Relaxed surfaces of CoAl6Ge2 (P-62m)

Miller indices refer to the conventional cell with roughly a = 6.7 Å, c = 3.7 Å. A slab's termination, or an adsorbate's site, needn't be the most stable one. Unless it was free, the lattice is the bulk crystal's, which may come from another functional.

A (10-10) slab with Ge2 beyond the crystal's formula (24 Al, 4 Co and 10 Ge atoms), relaxed in r2SCAN:
38
Lattice="6.6148 0 0 0 7.4805 0 0 0 27.3867" pbc="T T F"
Ge 5.282 1.87 7.114
Ge 3.42 5.61 8.746
Ge 3.275 1.87 8.807
Al 5.2 -0.001 8.873
Al 5.2 3.741 8.873
Al 0.633 1.87 9.208
Al 0.913 5.61 9.421
Al 2.553 0.013 10.577
Al 2.553 3.727 10.577
Co 0.119 3.753 10.731
Co 0.119 7.468 10.731
Al 5.121 5.61 10.846
Al 5.049 1.87 10.882
Al 0.96 1.87 12.026
Al 0.979 5.61 12.134
Ge 3.46 5.61 12.791
Al 5.629 0.005 12.918
Ge 3.421 1.87 12.854
Al 5.629 3.735 12.918
Al 2.322 0.005 14.469
Ge 0.114 1.87 14.533
Al 2.322 3.735 14.469
Ge 0.153 5.61 14.596
Al 4.286 5.61 15.253
Al 4.268 1.87 15.36
Al 1.742 1.87 16.505
Al 1.814 5.61 16.54
Co 3.427 3.753 16.656
Co 3.427 7.468 16.656
Al 5.861 0.013 16.81
Al 5.861 3.727 16.81
Al 4.22 5.61 17.966
Al 3.941 1.87 18.179
Al 1.893 -0.001 18.514
Al 1.893 3.741 18.514
Ge 6.582 1.87 18.58
Ge 0.113 5.61 18.641
Ge 1.975 1.87 20.273

A (10-10) slab with Ge2 beyond the crystal's formula (12 Al, 2 Co and 6 Ge atoms), relaxed in r2SCAN:
20
Lattice="3.7403 0 0 0 6.6148 0 0 0 27.3867" pbc="T T F"
Ge 1.87 5.341 6.98
Ge 1.87 3.381 8.657
Al 0 5.334 8.804
Al 1.87 0.68 9.134
Al 0 2.518 10.261
Co 0 0.185 10.706
Al 1.87 5.143 10.873
Al 1.87 1.111 11.986
Ge 1.87 3.555 12.864
Al 0 5.809 12.925
Ge 1.87 0.247 14.522
Al 0 2.501 14.462
Al 1.87 4.419 15.401
Al 1.87 1.836 16.514
Co 0 3.492 16.681
Al 0 5.825 17.125
Al 1.87 3.987 18.253
Al 0 2.027 18.583
Ge 1.87 0.074 18.73
Ge 1.87 2.034 20.407

A (10-10) slab (12 Al, 2 Co and 4 Ge atoms), relaxed in r2SCAN:
18
Lattice="3.7403 0 0 0 6.6148 0 0 0 23.9481" pbc="T T F"
Ge 1.87 3.319 7.042
Al 0 4.986 7.289
Al 1.87 0.857 7.747
Co 0 0.044 9.012
Al 0 2.531 9.05
Al 1.87 5.029 9.161
Al 1.87 0.858 10.425
Ge 1.87 3.351 11.071
Al 0 5.487 11.198
Al 0 2.179 12.75
Ge 1.87 0.044 12.877
Al 1.87 4.165 13.523
Al 1.87 1.722 14.787
Co 0 3.352 14.936
Al 0 5.838 14.898
Al 1.87 4.165 16.202
Al 0 1.678 16.659
Ge 1.87 0.012 16.906

A (10-10) slab with Al4CoGe4 beyond the crystal's formula (22 Al, 4 Co and 10 Ge atoms), relaxed in r2SCAN:
36
Lattice="6.6148 0 0 0 7.4805 0 0 0 23.9481" pbc="T T F"
Ge 5.753 0 6.82
Ge 3.308 1.76 7.047
Ge 3.308 5.721 7.047
Al 4.854 3.74 7.346
Al 0.798 1.891 7.655
Al 0.798 5.59 7.655
Al 2.494 0 9.02
Al 4.979 1.673 9.045
Al 2.447 3.74 8.966
Co 6.588 3.74 8.962
Al 4.979 5.808 9.045
Co 0.093 0 9.096
Al 0.822 1.914 10.403
Al 0.822 5.566 10.403
Al 5.277 3.74 10.986
Ge 3.331 1.884 11.071
Ge 3.331 5.597 11.071
Al 5.563 0 11.233
Al 2.255 0 12.715
Ge 0.024 1.884 12.877
Ge 0.024 5.597 12.877
Al 1.97 3.74 12.962
Al 4.129 1.914 13.546
Al 4.129 5.566 13.546
Co 3.401 0 14.852
Al 5.801 0 14.928
Al 1.672 1.673 14.903
Al 1.672 5.808 14.903
Co 3.281 3.74 14.986
Al 5.754 3.74 14.983
Al 4.105 1.891 16.293
Al 4.105 5.59 16.293
Al 1.547 3.74 16.602
Ge 0.001 1.76 16.901
Ge 0.001 5.721 16.901
Ge 2.445 0 17.128

A (10-10) slab with Al6Ge6 beyond the crystal's formula (30 Al, 4 Co and 14 Ge atoms), relaxed in r2SCAN:
48
Lattice="6.6148 0 0 0 7.4805 0 0 0 28.4638" pbc="T T F"
Ge 4.254 0.724 7.158
Al 4.294 5.557 7.197
Ge 6.614 2.037 7.387
Ge 0.206 5.41 7.411
Al 2.305 3.878 7.581
Al 1.686 0.097 7.906
Ge 3.28 2.022 9.24
Al 5.529 3.686 9.182
Al 5.527 7.38 9.219
Ge 3.258 5.59 9.595
Al 0.775 1.865 9.962
Al 0.758 5.528 9.981
Al 4.961 1.855 11.279
Al 2.391 7.475 11.318
Co 6.574 7.459 11.338
Co 6.591 3.699 11.383
Al 5.016 5.552 11.379
Al 2.385 3.749 11.466
Al 0.742 1.817 12.729
Al 0.763 5.62 12.719
Ge 3.274 1.853 13.244
Ge 3.277 5.616 13.318
Al 5.331 7.466 13.418
Al 5.361 3.714 13.455
Al 2.054 0.026 15.009
Al 2.024 3.755 15.045
Ge 6.585 5.605 15.146
Ge 6.581 1.888 15.22
Al 4.05 1.923 15.735
Al 4.07 5.601 15.745
Al 5.693 7.472 16.998
Co 3.283 0.042 17.081
Al 5.699 3.746 17.146
Co 3.267 3.761 17.126
Al 1.709 5.669 17.085
Al 1.653 1.886 17.185
Al 4.082 1.875 18.502
Al 4.065 5.693 18.483
Ge 6.565 5.631 18.869
Ge 6.588 1.718 19.224
Al 2.219 3.84 19.245
Al 2.222 0.054 19.282
Al 4.993 3.644 20.558
Al 5.612 7.343 20.883
Ge 3.307 1.704 21.077
Ge 3.513 5.811 21.053
Ge 0.946 3.016 21.305
Al 0.986 5.664 21.267

A (10-10) slab with Al2Ge10 beyond the crystal's formula (26 Al, 4 Co and 18 Ge atoms), relaxed in r2SCAN:
48
Lattice="6.6148 0 0 0 7.4805 0 0 0 28.4638" pbc="T T F"
Ge 4.224 1.412 7.151
Ge 4.224 6.068 7.151
Ge 0.128 2.063 7.411
Ge 0.128 5.418 7.411
Ge 2.863 3.74 7.632
Al 1.754 0 7.91
Al 5.546 3.74 9.13
Al 5.516 0 9.165
Ge 3.232 1.832 9.524
Ge 3.232 5.649 9.524
Al 0.724 1.881 9.975
Al 0.724 5.6 9.975
Al 4.977 1.883 11.333
Al 4.977 5.597 11.333
Al 2.324 0 11.416
Co 6.533 0 11.365
Al 2.348 3.74 11.423
Co 6.556 3.74 11.37
Al 0.709 1.861 12.731
Al 0.709 5.619 12.731
Ge 3.238 1.866 13.274
Ge 3.238 5.614 13.274
Al 5.288 0 13.423
Al 5.312 3.74 13.439
Al 1.981 0 15.041
Al 2.004 3.74 15.024
Ge 6.545 1.866 15.19
Ge 6.545 5.614 15.19
Al 4.016 1.861 15.732
Al 4.016 5.619 15.732
Al 5.631 0 17.048
Al 5.655 3.74 17.041
Co 3.226 0 17.099
Al 1.669 1.883 17.131
Co 3.249 3.74 17.093
Al 1.669 5.597 17.131
Al 4.031 1.881 18.489
Al 4.031 5.6 18.489
Ge 6.539 1.832 18.94
Ge 6.539 5.649 18.94
Al 2.208 0 19.298
Al 2.239 3.74 19.334
Al 5.061 0 20.554
Ge 6.17 3.74 20.831
Ge 3.435 2.063 21.053
Ge 3.435 5.418 21.053
Ge 0.917 1.412 21.313
Ge 0.917 6.068 21.313

A (10-10) slab (12 Al, 2 Co and 4 Ge atoms), relaxed in RPBE:
18
Lattice="3.7802 0 0 0 6.7316 0 0 0 24.1383" pbc="T T F"
Ge 1.89 3.387 7.017
Al 0 5.112 7.283
Al 1.89 0.862 7.755
Co 0 0.046 9.067
Al 0 2.582 9.096
Al 1.89 5.099 9.2
Al 1.89 0.868 10.495
Ge 1.89 3.403 11.151
Al 0 5.568 11.288
Al 0 2.202 12.85
Ge 1.89 0.037 12.987
Al 1.89 4.234 13.643
Al 1.89 1.733 14.939
Al 0 5.948 15.042
Co 0 3.412 15.071
Al 1.89 4.228 16.383
Al 0 1.746 16.856
Ge 1.89 0.021 17.121

A (10-10) slab with H added as an adsorbate (24 Al, 4 Co, 8 Ge and 1 H atoms), relaxed in RPBE with the first 24 atoms held:
37
Lattice="-7.5604 0 0 -3.7802 -6.7316 0 0 0 24.1383" pbc="T T F"
Ge -5.67 -3.345 5.767
Ge -1.89 -3.345 5.767
Al -7.56 -1.619 6.033
Al -3.78 -1.619 6.033
Al -9.45 -5.869 6.505
Al -5.67 -5.869 6.505
Co -7.56 -6.685 7.817
Co -3.78 -6.685 7.817
Al -7.56 -4.149 7.846
Al -3.78 -4.149 7.846
Al -5.67 -1.632 7.95
Al -1.89 -1.632 7.95
Al -9.45 -5.864 9.245
Al -5.67 -5.864 9.245
Ge -5.67 -3.329 9.901
Ge -1.89 -3.329 9.901
Al -7.56 -1.164 10.038
Al -3.78 -1.164 10.038
Al -7.56 -4.53 11.6
Al -3.78 -4.53 11.6
Ge -9.45 -6.695 11.737
Ge -5.67 -6.695 11.737
Al -5.67 -2.498 12.393
Al -1.89 -2.498 12.393
Al -9.495 -4.983 13.684
Al -5.571 -5.014 13.71
Co -7.561 -3.35 13.82
Co -3.775 -3.296 13.754
Al -3.766 -0.826 13.848
Al -7.558 -0.839 13.854
Al -5.67 -2.562 15.151
Al -1.884 -2.575 15.253
Al -7.524 -5.088 15.526
Ge -9.497 -6.731 15.824
Al -3.65 -4.681 15.783
Ge -5.512 -6.666 15.874
H -2.38 -3.528 16.662

A (10-10) slab with H added as an adsorbate (24 Al, 4 Co, 8 Ge and 1 H atoms), relaxed in RPBE with the first 24 atoms held:
37
Lattice="-7.5604 0 0 -3.7802 -6.7316 0 0 0 24.1383" pbc="T T F"
Ge -5.67 -3.345 5.767
Ge -1.89 -3.345 5.767
Al -7.56 -1.619 6.033
Al -3.78 -1.619 6.033
Al -9.45 -5.869 6.505
Al -5.67 -5.869 6.505
Co -7.56 -6.685 7.817
Co -3.78 -6.685 7.817
Al -7.56 -4.149 7.846
Al -3.78 -4.149 7.846
Al -5.67 -1.632 7.95
Al -1.89 -1.632 7.95
Al -9.45 -5.864 9.245
Al -5.67 -5.864 9.245
Ge -5.67 -3.329 9.901
Ge -1.89 -3.329 9.901
Al -7.56 -1.164 10.038
Al -3.78 -1.164 10.038
Al -7.56 -4.53 11.6
Al -3.78 -4.53 11.6
Ge -9.45 -6.695 11.737
Ge -5.67 -6.695 11.737
Al -5.67 -2.498 12.393
Al -1.89 -2.498 12.393
Al -9.45 -4.981 13.668
Al -5.67 -5 13.677
Co -7.565 -3.326 13.801
Co -3.775 -3.326 13.801
Al -7.583 -0.83 13.865
Al -3.758 -0.83 13.865
Al -5.67 -2.542 15.123
Al -1.89 -2.601 15.31
Al -7.571 -4.982 15.587
Al -3.77 -4.982 15.587
Ge -5.67 -6.689 15.84
Ge -5.67 -0.006 15.84
H -1.89 -3.293 16.806

A (10-10) slab (24 Al, 4 Co and 8 Ge atoms), relaxed in RPBE with the first 24 atoms held:
36
Lattice="-7.5604 0 0 -3.7802 -6.7316 0 0 0 24.1383" pbc="T T F"
Ge -5.67 -3.345 5.767
Ge -1.89 -3.345 5.767
Al -7.56 -1.619 6.033
Al -3.78 -1.619 6.033
Al -9.45 -5.869 6.505
Al -5.67 -5.869 6.505
Co -7.56 -6.685 7.817
Co -3.78 -6.685 7.817
Al -7.56 -4.149 7.846
Al -3.78 -4.149 7.846
Al -5.67 -1.632 7.95
Al -1.89 -1.632 7.95
Al -9.45 -5.864 9.245
Al -5.67 -5.864 9.245
Ge -5.67 -3.329 9.901
Ge -1.89 -3.329 9.901
Al -7.56 -1.164 10.038
Al -3.78 -1.164 10.038
Al -7.56 -4.53 11.6
Al -3.78 -4.53 11.6
Ge -9.45 -6.695 11.737
Ge -5.67 -6.695 11.737
Al -5.67 -2.498 12.393
Al -1.89 -2.498 12.393
Al -9.45 -4.995 13.682
Al -5.671 -4.991 13.684
Co -7.562 -3.32 13.817
Co -3.78 -3.323 13.82
Al -7.564 -0.797 13.803
Al -3.777 -0.793 13.807
Al -5.67 -2.511 15.136
Al -1.891 -2.511 15.141
Al -7.56 -4.985 15.606
Al -3.78 -4.991 15.601
Ge -9.447 -6.716 15.856
Ge -5.671 -6.715 15.857

A (10-10) slab with OH added as an adsorbate (24 Al, 4 Co, 8 Ge, 1 H and 1 O atoms), relaxed in RPBE with the first 24 atoms held:
38
Lattice="-7.5604 0 0 -3.7802 -6.7316 0 0 0 24.1383" pbc="T T F"
Ge -5.67 -3.345 5.767
Ge -1.89 -3.345 5.767
Al -7.56 -1.619 6.033
Al -3.78 -1.619 6.033
Al -9.45 -5.869 6.505
Al -5.67 -5.869 6.505
Co -7.56 -6.685 7.817
Co -3.78 -6.685 7.817
Al -7.56 -4.149 7.846
Al -3.78 -4.149 7.846
Al -5.67 -1.632 7.95
Al -1.89 -1.632 7.95
Al -9.45 -5.864 9.245
Al -5.67 -5.864 9.245
Ge -5.67 -3.329 9.901
Ge -1.89 -3.329 9.901
Al -7.56 -1.164 10.038
Al -3.78 -1.164 10.038
Al -7.56 -4.53 11.6
Al -3.78 -4.53 11.6
Ge -9.45 -6.695 11.737
Ge -5.67 -6.695 11.737
Al -5.67 -2.498 12.393
Al -1.89 -2.498 12.393
Al -9.491 -4.975 13.685
Al -5.559 -5.002 13.707
Co -7.574 -3.352 13.835
Co -3.768 -3.29 13.779
Al -7.566 -0.84 13.833
Al -3.779 -0.811 13.798
Al -5.678 -2.529 15.107
Al -1.906 -2.532 15.259
Al -7.498 -5.139 15.492
Al -3.644 -4.731 15.768
Ge -5.707 -0.015 15.8
Ge -5.459 -6.642 15.883
O -2.635 -3.45 16.816
H -9.626 -3.731 17.553

A (10-10) slab with OH added as an adsorbate (24 Al, 4 Co, 8 Ge, 1 H and 1 O atoms), relaxed in RPBE with the first 24 atoms held:
38
Lattice="-7.5604 0 0 -3.7802 -6.7316 0 0 0 24.1383" pbc="T T F"
Ge -5.67 -3.345 5.767
Ge -1.89 -3.345 5.767
Al -7.56 -1.619 6.033
Al -3.78 -1.619 6.033
Al -9.45 -5.869 6.505
Al -5.67 -5.869 6.505
Co -7.56 -6.685 7.817
Co -3.78 -6.685 7.817
Al -7.56 -4.149 7.846
Al -3.78 -4.149 7.846
Al -5.67 -1.632 7.95
Al -1.89 -1.632 7.95
Al -9.45 -5.864 9.245
Al -5.67 -5.864 9.245
Ge -5.67 -3.329 9.901
Ge -1.89 -3.329 9.901
Al -7.56 -1.164 10.038
Al -3.78 -1.164 10.038
Al -7.56 -4.53 11.6
Al -3.78 -4.53 11.6
Ge -9.45 -6.695 11.737
Ge -5.67 -6.695 11.737
Al -5.67 -2.498 12.393
Al -1.89 -2.498 12.393
Al -9.45 -4.976 13.673
Al -5.67 -5.005 13.696
Co -7.571 -3.323 13.8
Co -3.769 -3.323 13.8
Al -7.56 -0.825 13.842
Al -3.78 -0.825 13.842
Al -5.67 -2.556 15.136
Al -1.89 -2.527 15.254
Al -7.607 -4.931 15.632
Al -3.733 -4.931 15.632
Ge -5.67 -0.031 15.796
Ge -5.67 -6.638 15.852
O -9.45 -3.476 16.82
H -1.89 -3.051 17.693

A (10-11) slab (24 Al, 4 Co and 8 Ge atoms), relaxed in r2SCAN with the first 14 atoms held:
36
Lattice="6.6148 0 0 3.3074 6.8415 0 0 0 26.1293" pbc="T T F"
Al 9.131 6.716 10.891
Ge 6.615 6.265 11.186
Al 4.19 2.045 11.708
Co 6.615 2.045 11.708
Ge 3.307 4.666 12.23
Al 5.823 4.215 12.524
Al 1.212 0.287 12.856
Al 1.583 3.067 13.274
Al 7.827 5.848 13.692
Al 5.823 1.919 14.023
Ge 3.307 1.468 14.318
Al 4.19 4.09 14.84
Co 6.615 4.09 14.84
Ge 3.307 6.711 15.362
Al 5.419 6.405 7.466
Al 1.167 2.008 7.575
Al 4.526 0.547 7.844
Ge 6.583 4.221 7.89
Al 8.945 4.942 8.317
Co 0.118 0.117 8.597
Ge 3.321 2.697 9.075
Al 5.827 2.265 9.45
Al 4.619 5.077 9.704
Al 1.636 1.096 10.2
Al 7.769 3.85 10.567
Al 5.821 6.25 15.733
Al 1.157 2.28 16.009
Al 8.238 5.076 16.32
Al 5.857 3.787 17.156
Ge 3.354 3.425 17.322
Co 6.625 5.864 17.943
Al 2.65 1.166 18.06
Al 5.235 0.136 18.443
Al 4.347 5.746 18.424
Ge 6.931 1.943 18.602
Al 8.14 4.345 18.917

A (20-21) slab (30 Al, 5 Co and 10 Ge atoms), relaxed in r2SCAN with the first 16 atoms held:
45
Lattice="6.6148 0 0 3.3074 9.4221 0 0 0 26.4504" pbc="T T F"
Al 5.823 5.288 11
Ge 3.307 0.324 11.33
Al 7.827 7.216 11.558
Al 1.583 4.454 12.088
Al 1.212 1.693 12.618
Ge 3.307 8.585 12.846
Al 5.823 3.621 13.177
Al 4.19 5.939 13.225
Co 6.615 5.939 13.225
Al 5.823 8.257 13.274
Ge 3.307 3.293 13.604
Al 4.52 0.763 13.832
Al 8.198 7.424 14.362
Al 7.827 4.662 14.892
Ge 6.615 2.132 15.12
Al 5.823 6.59 15.451
Al 1.865 1.149 7.29
Al 4.348 0.274 8.114
Ge 3.309 3.046 8.228
Co 6.659 0.352 8.614
Al 5.801 2.53 8.728
Al 5.314 8.493 8.851
Ge 6.947 6.665 9.074
Al 9.274 7.67 9.247
Al 8.006 4.349 9.384
Al 1.705 1.667 9.879
Ge 3.355 5.646 10.66
Al 5.844 0.641 10.838
Al 4.19 2.925 10.937
Co 6.625 2.987 10.937
Co 6.6 8.902 15.541
Al 2.509 1.861 15.639
Al 4.179 8.928 15.556
Ge 3.325 6.203 15.816
Al 4.659 3.69 16.048
Al 4.971 0.872 16.597
Al 8.015 7.598 17.09
Al 2.441 4.466 17.461
Ge 6.691 5.3 17.523
Al 2.539 0.123 17.74
Co 3.393 2.384 17.827
Al 0.95 2.321 18.278
Ge 3.325 8.959 18.267
Al 5.162 3.762 18.677
Al 5.114 1.305 19.194

A (30-31) slab (42 Al, 7 Co and 14 Ge atoms), relaxed in r2SCAN with the first 30 atoms held:
63
Lattice="6.6148 0 0 3.3074 12.5985 0 0 0 27.9645" pbc="T T F"
Ge 3.307 0.797 11.431
Al 1.583 4.997 11.431
Ge 3.307 9.196 11.431
Al 5.823 8.952 11.911
Al 7.827 10.948 12.112
Al 4.19 6.662 12.282
Co 6.615 6.662 12.282
Al 1.212 2.376 12.451
Al 5.823 4.373 12.652
Ge 3.307 4.129 13.132
Al 8.198 8.328 13.132
Ge 3.307 12.528 13.132
Al 5.823 12.283 13.612
Al 4.52 1.681 13.813
Al 4.19 9.994 13.982
Co 6.615 9.994 13.982
Al 7.827 5.708 14.152
Al 5.823 7.705 14.353
Ge 6.615 3.26 14.833
Ge 3.307 7.46 14.833
Al 8.198 11.659 14.833
Al 2.516 3.015 15.312
Al 4.52 5.012 15.514
Al 0.883 0.726 15.683
Co 3.307 0.726 15.683
Al 7.827 9.039 15.852
Al 5.823 11.036 16.054
Al 4.89 2.392 16.533
Ge 6.615 6.592 16.533
Ge 3.307 10.791 16.533
Al 1.806 0.776 7.253
Ge 3.338 2.728 7.781
Al 4.279 0.086 8.28
Al 5.806 2.393 8.466
Co 6.617 0.222 8.705
Al 1.725 4.197 8.968
Al 5.218 11.497 9.025
Al 1.654 1.658 9.749
Ge 3.283 6.085 9.719
Ge 6.893 9.842 9.712
Al 9.192 10.886 9.695
Al 5.756 5.618 10.257
Co 6.612 3.384 10.483
Al 7.954 7.634 10.518
Al 4.144 3.259 10.563
Al 5.828 0.969 10.849
Al 2.506 6.395 17.063
Al 4.602 8.345 17.11
Al 7.454 4.072 17.433
Co 3.297 4.022 17.498
Al 7.964 12.368 17.461
Al 2.455 1.771 17.713
Al 4.942 5.745 18.213
Ge 6.593 1.325 18.271
Ge 6.678 10.176 18.331
Al 9.071 9.441 18.476
Al 5.057 3.235 19.005
Co 3.343 7.39 19.099
Al 7.458 7.428 19.337
Al 2.52 5.177 19.469
Al 5.052 8.963 19.699
Ge 6.653 4.779 20.192
Al 5.077 6.655 20.667

A (30-31) slab (60 Al, 10 Co and 20 Ge atoms), relaxed in r2SCAN with the first 29 atoms held:
90
Lattice="6.6148 0 0 3.3074 12.5985 0 0 0 33.0667" pbc="T T F"
Al 4.19 9.994 13.982
Co 6.615 9.994 13.982
Al 7.827 5.708 14.152
Al 5.823 7.705 14.353
Ge 6.615 3.26 14.833
Ge 3.307 7.46 14.833
Al 8.198 11.659 14.833
Al 2.516 3.015 15.312
Al 4.52 5.012 15.514
Al 0.883 0.726 15.683
Co 3.307 0.726 15.683
Al 7.827 9.039 15.852
Al 5.823 11.036 16.054
Al 4.89 2.392 16.533
Ge 6.615 6.592 16.533
Ge 3.307 10.791 16.533
Al 2.516 6.347 17.013
Al 4.52 8.344 17.214
Co 3.307 4.058 17.384
Al 7.498 4.058 17.384
Al 7.827 12.37 17.553
Al 2.516 1.769 17.754
Ge 6.615 1.524 18.234
Al 4.89 5.723 18.234
Ge 6.615 9.923 18.234
Al 9.131 9.678 18.714
Al 4.52 11.675 18.915
Co 3.307 7.389 19.084
Al 7.498 7.389 19.084
Al 1.852 0.787 7.221
Ge 3.393 2.735 7.779
Al 4.332 0.087 8.226
Al 5.873 2.391 8.451
Co 6.664 0.203 8.668
Al 5.26 11.464 8.938
Al 1.785 4.199 9.001
Al 1.724 1.627 9.726
Ge 3.315 6.108 9.677
Ge 6.944 9.849 9.698
Al 9.25 10.877 9.701
Al 5.793 5.628 10.258
Al 4.197 3.272 10.531
Co 6.661 3.399 10.473
Al 8.037 7.664 10.553
Al 5.882 0.97 10.796
Ge 3.391 0.854 11.478
Al 1.662 5.077 11.484
Ge 3.355 9.255 11.518
Al 5.849 8.946 11.878
Al 7.731 10.961 12.062
Al 4.171 6.667 12.26
Co 6.618 6.656 12.276
Al 1.226 2.352 12.361
Al 5.843 4.358 12.628
Ge 3.331 4.075 13.128
Ge 9.896 12.589 13.118
Al 8.208 8.379 13.161
Al 5.806 12.301 13.605
Al 4.523 1.65 13.829
Al 4.488 3.104 19.252
Al 2.518 5.093 19.442
Ge 3.323 0.684 19.927
Ge 6.621 4.752 19.917
Al 4.888 9.017 19.911
Al 5.835 0.423 20.45
Al 1.25 2.375 20.677
Co 3.309 10.723 20.796
Al 7.48 10.731 20.808
Al 4.452 6.442 20.997
Al 2.52 8.441 21.18
Ge 3.372 3.978 21.607
Ge 6.629 8.148 21.576
Al 4.956 12.31 21.599
Al 5.85 3.761 22.189
Al 7.904 5.713 22.156
Al 4.183 1.445 22.562
Co 6.644 1.395 22.607
Al 4.683 9.739 22.561
Al 9.104 11.742 22.833
Al 1.701 3.146 23.321
Ge 3.426 7.588 23.441
Ge 6.616 11.283 23.405
Al 5.801 6.817 23.563
Al 1.802 0.615 24.081
Co 6.698 4.774 24.198
Al 4.222 4.791 24.519
Al 5.893 2.552 24.583
Al 1.813 6.317 24.751
Ge 3.397 2.162 25.288
Al 1.815 4.037 25.792

A (11-21) slab (30 Al, 5 Co and 10 Ge atoms), relaxed in r2SCAN with the first 13 atoms held:
45
Lattice="7.599 0 0 -1.0381 7.5278 0 0 0 25.2224" pbc="T T F"
Ge 3.8 1.453 10.779
Ge 0.92 3.962 10.779
Co 0 0 12.018
Al 4.951 5.681 11.965
Al 2.299 0.551 12.664
Al 0.231 2.352 12.664
Al 2.896 3.323 12.68
Al 5.488 0.774 12.926
Al 0.017 5.543 12.926
Ge 5.64 3.565 13.257
Ge 2.761 6.075 13.257
Al 0.231 0.266 14.443
Co 1.841 2.112 14.496
Al 4.418 1.568 7.129
Al 0.95 4.59 7.129
Co 3.196 3.668 7.227
Al 5.601 4.113 7.464
Al 3.309 6.111 7.464
Al 1.723 1.977 7.682
Al 5.958 6.836 7.809
Ge 6.836 1.911 8.271
Ge 0.959 7.033 8.271
Co 4.735 5.433 9.418
Al 3.149 3.613 9.493
Al 6.008 0.265 10.179
Al 1.043 1.197 10.229
Al 5.835 3.453 10.249
Al -0.559 5.988 10.179
Al 2.624 6.252 10.249
Al 4.101 2.603 15.089
Al 2.019 4.418 15.089
Al 4.678 5.368 15.12
Al 2.752 0.116 15.597
Ge 5.581 0.563 15.63
Al -0.261 2.742 15.597
Ge -0.205 5.606 15.63
Co 3.634 4.17 16.899
Al 2.051 2.353 17.061
Al 0.04 0.046 17.639
Al 5.895 4.709 17.56
Al 3.86 6.483 17.56
Al 4.841 2.201 17.686
Al 1.519 5.097 17.686
Ge 2.738 0.133 18.341
Ge -0.242 2.731 18.341

A (21-31) slab (36 Al, 6 Co and 12 Ge atoms), relaxed in r2SCAN with the first 20 atoms held:
54
Lattice="7.599 0 0 0.8029 9.9534 0 0 0 25.1376" pbc="T T F"
Ge 4.602 8.854 10.632
Al 4.737 6.046 10.758
Co 1.841 2.663 10.944
Al 2.072 5.101 10.984
Ge 7.481 6.424 11.257
Al 0.231 0.861 11.353
Al 4.14 3.357 11.433
Al 7.329 3.638 11.631
Al 2.896 0.966 12.318
Ge 5.64 1.564 12.506
Al 6.578 8.708 12.632
Co 3.682 5.325 12.818
Al 3.913 7.764 12.858
Ge 1.723 9.087 13.131
Al 2.072 3.523 13.227
Al 5.98 6.019 13.307
Al 1.571 6.301 13.505
Al 4.737 3.629 14.192
Ge 7.481 4.226 14.38
Al 7.616 1.417 14.505
Al 1.65 0.187 7.197
Co 6.606 7.294 7.186
Al 4.407 8.228 7.157
Al 6.818 9.673 7.203
Ge 3.865 1.353 7.422
Al 1.29 7.872 7.488
Al 7.899 5.275 7.771
Al 5.18 5.766 8.087
Ge 2.754 6.121 8.711
Al 2.938 3.435 8.86
Co 0.05 0.056 8.964
Al 0.311 2.54 8.986
Ge 5.663 3.708 9.446
Al 6.768 8.044 9.376
Al 2.429 0.79 9.606
Al 5.508 0.971 9.615
Al 1.928 8.269 10.249
Al 4.97 0.396 14.7
Co 5.477 7.919 14.774
Ge 2.759 1.747 14.882
Al 3.844 6.122 15.135
Al 7.803 8.575 15.125
Al 3.419 8.917 15.56
Al 6.579 6.176 16.005
Ge 1.553 6.728 16.403
Co 6.623 0.662 16.512
Al 1.925 4.119 16.468
Al 6.758 3.047 16.585
Ge 4.584 4.329 16.92
Al 1.291 1.484 17.011
Al 4.445 1.704 17.034
Al 5.804 8.947 17.007
Al 1.262 9.004 17.562
Ge 3.649 9.743 18.208

A (11-22) slab (42 Al, 7 Co and 14 Ge atoms), relaxed in r2SCAN with the first 24 atoms held:
63
Lattice="7.599 0 0 0 11.4572 0 0 0 25.5776" pbc="T T F"
Al 7.141 0 10.61
Al 6.33 4.358 11.07
Al 6.33 7.1 11.07
Co 1.841 0 11.459
Ge 5.64 1.91 11.459
Ge 5.64 9.548 11.459
Al 1.072 5.729 11.894
Al 0.786 2.1 12.056
Al 0.786 9.357 12.056
Al 4.262 5.729 12.238
Al 3.45 1.371 12.698
Al 3.45 10.086 12.698
Ge 2.761 3.819 13.087
Co 6.561 5.729 13.087
Ge 2.761 7.638 13.087
Al 5.792 0 13.522
Al 5.506 3.629 13.684
Al 5.506 7.828 13.684
Al 1.383 0 13.866
Al 0.571 4.358 14.325
Al 0.571 7.1 14.325
Co 3.682 0 14.715
Ge 7.481 1.91 14.715
Ge 7.481 9.548 14.715
Al 2.214 0 7.16
Al 5.529 0 8.08
Ge 3.842 1.883 8.068
Al 7.134 2.216 8.064
Al 5.178 4 8.147
Al 5.178 7.458 8.147
Al 7.134 9.241 8.064
Ge 3.842 9.574 8.068
Co 0.206 0 8.269
Al 7.15 5.729 8.709
Al 2.496 5.729 9.298
Al 1.728 1.391 9.49
Al 1.728 10.066 9.49
Co 4.792 5.729 9.727
Ge 0.977 3.802 9.9
Ge 0.977 7.655 9.9
Al 3.987 0 10.277
Al 3.687 3.525 10.375
Al 3.687 7.932 10.375
Al 2.995 5.729 15.143
Al 2.622 2.19 15.296
Al 2.622 9.267 15.296
Al 6.137 5.729 15.502
Al 5.268 1.448 15.83
Al 5.268 10.01 15.83
Co 0.861 5.729 16.292
Ge 4.633 3.84 16.407
Ge 4.633 7.617 16.407
Al 7.342 3.662 16.844
Al 7.342 7.795 16.844
Al 2.488 0 16.9
Al 2.302 4.253 17.411
Al 2.302 7.205 17.411
Co 4.777 0 17.534
Al 7.052 0 17.857
Ge 1.212 1.98 18.08
Ge 1.212 9.477 18.08
Al 3.842 1.967 18.26
Al 3.842 9.49 18.26
